Relaxed structures: F-43m CdSe(100) on Pnma MoO3(100)

4 cells of CdSe(100) on 5 of MoO3(100), with [01-1] along [02-1]; the film is strained by +0.9% and −4.6% in the plane and +2.7% along its normal. The learned potential PET-MAD placed the film on the substrate, for up to three pairs of terminations. DFT then relaxed up to 6 Å on each side of the interface, with the rest of the substrate held and the rest of the film rigid, and the same atoms of each slab alone.

The interface (32 Cd, 30 Mo, 90 O and 32 Se atoms), relaxed in r2SCAN+rVV10:
184
Lattice="-7.3737 3.9015 0 -3.6869 -7.8029 0 0 0 60.48" pbc="T T F"
O -10.141 -3.789 7.794
O -6.455 -3.789 7.794
O -2.768 -3.789 7.794
O -6.455 0.112 7.794
O -2.768 0.112 7.794
Mo -10.141 -3.619 9.45
Mo -6.454 -3.619 9.45
Mo -2.768 -3.619 9.45
Mo -6.454 0.282 9.45
Mo -2.768 0.282 9.45
O -6.456 -5.787 9.666
O -2.769 -5.787 9.666
O -6.456 -1.886 9.666
O -2.769 -1.886 9.666
O -6.456 2.015 9.666
O -8.299 -3.917 9.991
O -4.612 -3.917 9.991
O -8.299 -0.015 9.991
O -4.612 -0.015 9.991
O -0.925 -0.015 9.991
O -10.143 -3.9 11.828
O -6.456 -3.9 11.828
O -2.77 -3.9 11.828
O -6.456 0.001 11.828
O -2.77 0.001 11.828
O -4.614 -5.923 12.128
O -8.301 -2.022 12.128
O -4.614 -2.022 12.128
O -8.3 1.88 12.128
O -4.614 1.88 12.128
Mo -8.297 -4.194 12.356
Mo -4.61 -4.194 12.356
Mo -8.297 -0.292 12.356
Mo -4.61 -0.292 12.356
Mo -0.923 -0.292 12.356
O -8.296 -4.035 14.02
O -4.609 -4.035 14.02
O -8.296 -0.134 14.02
O -4.609 -0.134 14.02
O -0.922 -0.134 14.02
O -6.452 -5.986 14.615
O -10.139 -2.085 14.615
O -6.452 -2.085 14.615
O -2.765 -2.085 14.615
O -6.452 1.817 14.615
Mo -6.452 -6.152 16.281
Mo -10.139 -2.25 16.281
Mo -6.452 -2.25 16.281
Mo -2.765 -2.25 16.281
Mo -6.452 1.651 16.281
O -10.139 -3.984 16.504
O -6.452 -3.984 16.504
O -2.765 -3.984 16.504
O -6.452 -0.082 16.504
O -2.765 -0.082 16.504
O -4.609 -5.853 16.812
O -8.296 -1.951 16.812
O -4.609 -1.951 16.812
O -0.922 -1.951 16.812
O -4.609 1.95 16.812
O -6.452 -5.852 18.632
O -2.765 -5.852 18.632
O -6.452 -1.95 18.632
O -2.765 -1.95 18.632
O -6.452 1.951 18.632
O -8.296 -3.819 18.94
O -4.609 -3.819 18.94
O -8.296 0.082 18.94
O -4.609 0.082 18.94
O -0.922 0.082 18.94
Mo -4.609 -5.553 19.163
Mo -8.296 -1.651 19.163
Mo -4.609 -1.651 19.163
Mo -0.922 -1.651 19.163
Mo -4.609 2.25 19.163
O -4.609 -5.718 20.829
O -8.296 -1.817 20.829
O -4.609 -1.817 20.829
O -0.922 -1.817 20.829
O -4.609 2.085 20.829
O -10.139 -3.767 21.423
O -6.452 -3.767 21.423
O -2.765 -3.767 21.423
O -6.452 0.134 21.423
O -2.765 0.134 21.423
Mo -10.144 -3.607 23.084
Mo -6.454 -3.601 23.086
Mo -2.766 -3.603 23.085
Mo -6.449 0.297 23.085
Mo -2.768 0.298 23.086
O -6.459 -5.776 23.307
O -2.765 -5.779 23.311
O -6.457 -1.87 23.311
O -2.77 -1.873 23.308
O -6.45 2.028 23.317
O -8.303 -3.901 23.645
O -4.613 -3.902 23.601
O -8.291 0.008 23.619
O -4.612 0.011 23.63
O -0.919 0.006 23.621
O -6.453 -3.917 25.389
O -2.789 -3.912 25.42
O -2.767 -0.008 25.422
O -10.144 -3.917 25.491
O -6.441 0.007 25.503
O -8.296 -2.006 25.73
O -8.305 1.873 25.699
O -4.614 -5.956 25.798
O -4.617 -2.023 25.758
O -4.601 1.893 25.851
Mo -8.283 -4.163 25.965
Mo -4.621 -4.203 25.964
Mo -8.31 -0.268 25.964
Mo -4.599 -0.291 26.006
Mo -0.935 -0.298 25.98
O -4.707 -4.006 27.617
O -8.159 -3.883 27.621
O -8.419 -0.105 27.623
O -4.471 -0.168 27.674
O -1.016 -0.242 27.659
Cd -2.431 -0.618 29.929
Cd -8.06 -2.885 30.058
Se -3.388 -2.878 30.311
Se -6.909 -0.705 30.339
Se -5.162 -6.187 30.458
Se -5.577 2.79 30.499
Cd -8.828 0.213 31.925
Cd -5.166 -1.84 31.982
Cd -7.208 -5.663 32.055
Cd -10.878 -3.603 32.081
Se -6.203 -3.709 33.565
Se -9.827 -1.676 33.558
Se -4.36 0.146 33.572
Se -8.04 2.162 33.569
Cd -4.344 -4.673 35.16
Cd -8.031 -2.722 35.16
Cd -2.501 -0.772 35.16
Cd -6.188 1.179 35.16
Se -5.266 -6.623 36.685
Se -8.953 -4.672 36.685
Se -3.423 -2.722 36.685
Se -7.109 -0.771 36.685
Cd -7.109 -5.649 38.297
Cd -10.796 -3.698 38.297
Cd -5.266 -1.747 38.297
Cd -8.953 0.204 38.297
Se -6.188 -3.697 39.822
Se -9.875 -1.746 39.822
Se -4.344 0.204 39.822
Se -8.031 2.155 39.822
Cd -4.344 -4.673 41.434
Cd -8.031 -2.722 41.434
Cd -2.501 -0.772 41.434
Cd -6.188 1.179 41.434
Se -5.266 -6.623 42.959
Se -8.953 -4.672 42.959
Se -3.423 -2.722 42.959
Se -7.109 -0.771 42.959
Cd -7.109 -5.649 44.571
Cd -10.796 -3.698 44.571
Cd -5.266 -1.747 44.571
Cd -8.953 0.204 44.571
Se -6.188 -3.697 46.097
Se -9.875 -1.746 46.097
Se -4.344 0.204 46.097
Se -8.031 2.155 46.097
Cd -4.344 -4.673 47.708
Cd -8.031 -2.722 47.708
Cd -2.501 -0.772 47.708
Cd -6.188 1.179 47.708
Se -5.254 -6.613 49.223
Se -8.98 -4.675 49.224
Se -3.45 -2.724 49.224
Se -7.098 -0.761 49.223
Cd -7.119 -5.649 50.824
Cd -8.962 0.203 50.824
Cd -10.804 -3.695 50.877
Cd -5.274 -1.744 50.877
Se -6.52 -3.557 52.41
Se -9.566 -1.88 52.416
Se -0.99 -1.607 52.41
Se -4.036 0.071 52.416
Cd -4.359 -4.673 52.573
Cd -6.203 1.18 52.573

The strained slab of F-43m CdSe(100) alone (32 Cd and 32 Se atoms), relaxed in r2SCAN+rVV10:
64
Lattice="-7.3737 3.9015 0 -3.6869 -7.8029 0 0 0 35.84" pbc="T T F"
Cd -8.04 -2.716 6.757
Cd -2.506 -0.767 6.757
Se -5.131 -6.365 6.887
Se -9.113 -4.918 6.883
Se -3.582 -2.967 6.883
Se -6.974 -0.514 6.887
Cd -7.126 -5.647 8.498
Cd -10.809 -3.696 8.546
Cd -5.278 -1.745 8.547
Cd -8.969 0.205 8.497
Se -6.22 -3.701 10.069
Se -9.876 -1.739 10.069
Se -4.345 0.212 10.07
Se -8.063 2.151 10.068
Cd -4.359 -4.667 11.67
Cd -8.046 -2.717 11.67
Cd -2.516 -0.766 11.67
Cd -6.202 1.185 11.67
Se -5.281 -6.617 13.195
Se -8.968 -4.667 13.195
Se -3.437 -2.716 13.195
Se -7.124 -0.765 13.195
Cd -7.124 -5.643 14.807
Cd -10.811 -3.692 14.807
Cd -5.281 -1.741 14.807
Cd -8.968 0.21 14.807
Se -6.202 -3.691 16.332
Se -9.889 -1.74 16.332
Se -4.359 0.21 16.332
Se -8.046 2.161 16.332
Cd -4.359 -4.667 17.944
Cd -8.046 -2.717 17.944
Cd -2.516 -0.766 17.944
Cd -6.202 1.185 17.944
Se -5.281 -6.617 19.469
Se -8.968 -4.667 19.469
Se -3.437 -2.716 19.469
Se -7.124 -0.765 19.469
Cd -7.124 -5.643 21.081
Cd -10.811 -3.692 21.081
Cd -5.281 -1.741 21.081
Cd -8.968 0.21 21.081
Se -6.202 -3.691 22.607
Se -9.889 -1.74 22.607
Se -4.359 0.21 22.607
Se -8.046 2.161 22.607
Cd -4.359 -4.667 24.218
Cd -8.046 -2.717 24.218
Cd -2.516 -0.766 24.218
Cd -6.202 1.185 24.218
Se -5.269 -6.607 25.733
Se -8.995 -4.669 25.733
Se -3.464 -2.719 25.733
Se -7.112 -0.755 25.733
Cd -7.134 -5.644 27.334
Cd -8.977 0.209 27.334
Cd -10.819 -3.689 27.387
Cd -5.289 -1.738 27.387
Se -6.535 -3.551 28.919
Se -9.581 -1.874 28.926
Se -1.005 -1.601 28.919
Se -4.05 0.077 28.926
Cd -4.374 -4.667 29.083
Cd -6.217 1.185 29.083

The interface (32 Cd, 30 Mo, 90 O and 32 Se atoms), relaxed in r2SCAN+rVV10:
184
Lattice="-7.3737 3.9015 0 -3.6869 -7.8029 0 0 0 60.48" pbc="T T F"
O -10.141 -3.789 6.691
O -6.455 -3.789 6.691
O -2.768 -3.789 6.691
O -6.455 0.112 6.691
O -2.768 0.112 6.691
Mo -10.141 -3.619 8.348
Mo -6.454 -3.619 8.348
Mo -2.768 -3.619 8.348
Mo -6.454 0.282 8.348
Mo -2.768 0.282 8.348
O -6.456 -5.787 8.564
O -2.769 -5.787 8.564
O -6.456 -1.886 8.564
O -2.769 -1.886 8.564
O -6.456 2.015 8.564
O -8.299 -3.917 8.889
O -4.612 -3.917 8.889
O -8.299 -0.015 8.889
O -4.612 -0.015 8.889
O -0.925 -0.015 8.889
O -10.143 -3.9 10.726
O -6.456 -3.9 10.726
O -2.77 -3.9 10.726
O -6.456 0.001 10.726
O -2.77 0.001 10.726
O -4.614 -5.923 11.025
O -8.301 -2.022 11.025
O -4.614 -2.022 11.025
O -8.3 1.88 11.025
O -4.614 1.88 11.025
Mo -8.297 -4.194 11.253
Mo -4.61 -4.194 11.253
Mo -8.297 -0.292 11.253
Mo -4.61 -0.292 11.253
Mo -0.923 -0.292 11.253
O -8.296 -4.035 12.918
O -4.609 -4.035 12.918
O -8.296 -0.134 12.918
O -4.609 -0.134 12.918
O -0.922 -0.134 12.918
O -6.452 -5.986 13.513
O -10.139 -2.085 13.513
O -6.452 -2.085 13.513
O -2.765 -2.085 13.513
O -6.452 1.817 13.513
Mo -6.452 -6.152 15.179
Mo -10.139 -2.25 15.179
Mo -6.452 -2.25 15.179
Mo -2.765 -2.25 15.179
Mo -6.452 1.651 15.179
O -10.139 -3.984 15.401
O -6.452 -3.984 15.401
O -2.765 -3.984 15.401
O -6.452 -0.082 15.401
O -2.765 -0.082 15.401
O -4.609 -5.853 15.709
O -8.296 -1.951 15.709
O -4.609 -1.951 15.709
O -0.922 -1.951 15.709
O -4.609 1.95 15.709
O -6.452 -5.852 17.53
O -2.765 -5.852 17.53
O -6.452 -1.95 17.53
O -2.765 -1.95 17.53
O -6.452 1.951 17.53
O -8.296 -3.819 17.838
O -4.609 -3.819 17.838
O -8.296 0.082 17.838
O -4.609 0.082 17.838
O -0.922 0.082 17.838
Mo -4.609 -5.553 18.06
Mo -8.296 -1.651 18.06
Mo -4.609 -1.651 18.06
Mo -0.922 -1.651 18.06
Mo -4.609 2.25 18.06
O -4.609 -5.718 19.726
O -8.296 -1.817 19.726
O -4.609 -1.817 19.726
O -0.922 -1.817 19.726
O -4.609 2.085 19.726
O -10.139 -3.767 20.321
O -6.452 -3.767 20.321
O -2.765 -3.767 20.321
O -6.452 0.134 20.321
O -2.765 0.134 20.321
Mo -10.138 -3.606 21.981
Mo -6.456 -3.602 21.983
Mo -2.761 -3.607 21.983
Mo -6.455 0.296 21.981
Mo -2.764 0.304 21.982
O -6.455 -5.767 22.205
O -2.769 -5.777 22.21
O -6.448 -1.871 22.212
O -2.762 -1.877 22.203
O -6.453 2.028 22.213
O -8.297 -3.886 22.527
O -4.609 -3.897 22.526
O -8.291 -0.014 22.52
O -4.614 0.004 22.516
O -0.917 0.006 22.501
O -6.45 -3.899 24.347
O -2.761 -3.922 24.322
O -2.76 -0.006 24.271
O -10.145 -3.902 24.39
O -6.456 -0.007 24.376
O -8.292 1.85 24.574
O -4.607 1.895 24.614
O -4.622 -5.95 24.684
O -8.292 -2.018 24.722
O -4.598 -2.016 24.697
Mo -4.606 -4.205 24.843
Mo -8.296 -4.185 24.893
Mo -8.296 -0.273 24.887
Mo -4.591 -0.274 24.853
Mo -0.942 -0.32 24.855
O -4.556 -4.013 26.506
O -1.092 -0.264 26.515
O -4.468 -0.015 26.498
O -8.267 -4.076 26.565
O -8.344 -0.064 26.559
Se -3.422 -6.158 28.409
Se -5.924 -1.946 28.352
Cd -8.365 -1.53 28.939
Cd -5.003 -4.292 29.234
Cd -4.652 -1.045 30.448
Cd -10.387 -3.597 30.636
Se -3.181 0.75 31.459
Se -7.267 1.911 31.505
Se -8.75 -1.744 31.615
Se -4.902 -3.419 31.704
Cd -1.583 -0.646 33.084
Cd -5.214 1.363 33.092
Cd -3.157 -4.611 33.232
Cd -6.912 -2.669 33.214
Se -4.21 -6.514 34.701
Se -7.897 -4.563 34.701
Se -2.367 -2.612 34.701
Se -6.053 -0.662 34.701
Cd -6.053 -5.539 36.312
Cd -9.74 -3.589 36.312
Cd -4.21 -1.638 36.312
Cd -7.897 0.313 36.312
Se -5.132 -3.588 37.838
Se -8.819 -1.637 37.838
Se -3.288 0.314 37.838
Se -6.975 2.264 37.838
Cd -3.288 -4.564 39.449
Cd -6.975 -2.613 39.449
Cd -1.445 -0.662 39.449
Cd -5.132 1.288 39.449
Se -4.21 -6.514 40.975
Se -7.897 -4.563 40.975
Se -2.367 -2.612 40.975
Se -6.053 -0.662 40.975
Cd -6.053 -5.539 42.587
Cd -9.74 -3.589 42.587
Cd -4.21 -1.638 42.587
Cd -7.897 0.313 42.587
Se -5.132 -3.588 44.112
Se -8.819 -1.637 44.112
Se -3.288 0.314 44.112
Se -6.975 2.264 44.112
Cd -3.288 -4.564 45.724
Cd -6.975 -2.613 45.724
Cd -1.445 -0.662 45.724
Cd -5.132 1.288 45.724
Se -4.21 -6.514 47.249
Se -7.897 -4.563 47.249
Se -2.367 -2.612 47.249
Se -6.053 -0.662 47.249
Cd -6.038 -5.562 48.855
Cd -9.753 -3.566 48.855
Cd -4.223 -1.615 48.855
Cd -7.881 0.29 48.855
Se -5.138 -3.586 50.371
Se -8.821 -1.635 50.421
Se -3.291 0.316 50.421
Se -6.981 2.266 50.371
Cd -3.063 -4.094 51.934
Cd -7.2 -3.078 51.937
Cd -1.669 -1.127 51.937
Cd -4.907 1.758 51.934
Se -7.926 -4.552 53.814
Se -2.395 -2.601 53.814

The strained slab of F-43m CdSe(100) alone (32 Cd and 32 Se atoms), relaxed in r2SCAN+rVV10:
64
Lattice="-7.3737 3.9015 0 -3.6869 -7.8029 0 0 0 40.32" pbc="T T F"
Se -3.218 -6.1 7.395
Se -5.715 -1.915 7.37
Cd -8.125 -1.66 8.22
Cd -4.762 -4.241 8.273
Cd -4.555 -1.157 9.63
Cd -10.44 -3.565 9.668
Se -3.165 0.71 10.604
Se -7.252 1.946 10.601
Se -4.99 -3.528 10.787
Se -8.78 -1.776 10.771
Cd -1.55 -0.65 12.234
Cd -5.211 1.368 12.21
Cd -3.207 -4.583 12.372
Cd -6.925 -2.657 12.375
Se -4.189 -6.523 13.831
Se -7.876 -4.573 13.831
Se -2.346 -2.622 13.831
Se -6.033 -0.671 13.831
Cd -6.033 -5.549 15.443
Cd -9.72 -3.598 15.443
Cd -4.189 -1.647 15.443
Cd -7.876 0.303 15.443
Se -5.111 -3.597 16.968
Se -8.798 -1.647 16.968
Se -3.268 0.304 16.968
Se -6.955 2.255 16.968
Cd -3.268 -4.574 18.58
Cd -6.955 -2.623 18.58
Cd -1.424 -0.672 18.58
Cd -5.111 1.279 18.58
Se -4.189 -6.523 20.105
Se -7.876 -4.573 20.105
Se -2.346 -2.622 20.105
Se -6.033 -0.671 20.105
Cd -6.033 -5.549 21.717
Cd -9.72 -3.598 21.717
Cd -4.189 -1.647 21.717
Cd -7.876 0.303 21.717
Se -5.111 -3.597 23.242
Se -8.798 -1.647 23.242
Se -3.268 0.304 23.242
Se -6.955 2.255 23.242
Cd -3.268 -4.574 24.854
Cd -6.955 -2.623 24.854
Cd -1.424 -0.672 24.854
Cd -5.111 1.279 24.854
Se -4.189 -6.523 26.38
Se -7.876 -4.573 26.38
Se -2.346 -2.622 26.38
Se -6.033 -0.671 26.38
Cd -6.017 -5.572 27.986
Cd -9.733 -3.575 27.985
Cd -4.202 -1.624 27.985
Cd -7.861 0.28 27.986
Se -5.117 -3.596 29.501
Se -6.96 2.256 29.501
Se -8.8 -1.644 29.552
Se -3.27 0.306 29.552
Cd -3.043 -4.103 31.064
Cd -7.179 -3.087 31.068
Cd -1.649 -1.137 31.068
Cd -4.886 1.749 31.064
Se -7.905 -4.561 32.944
Se -2.375 -2.61 32.944
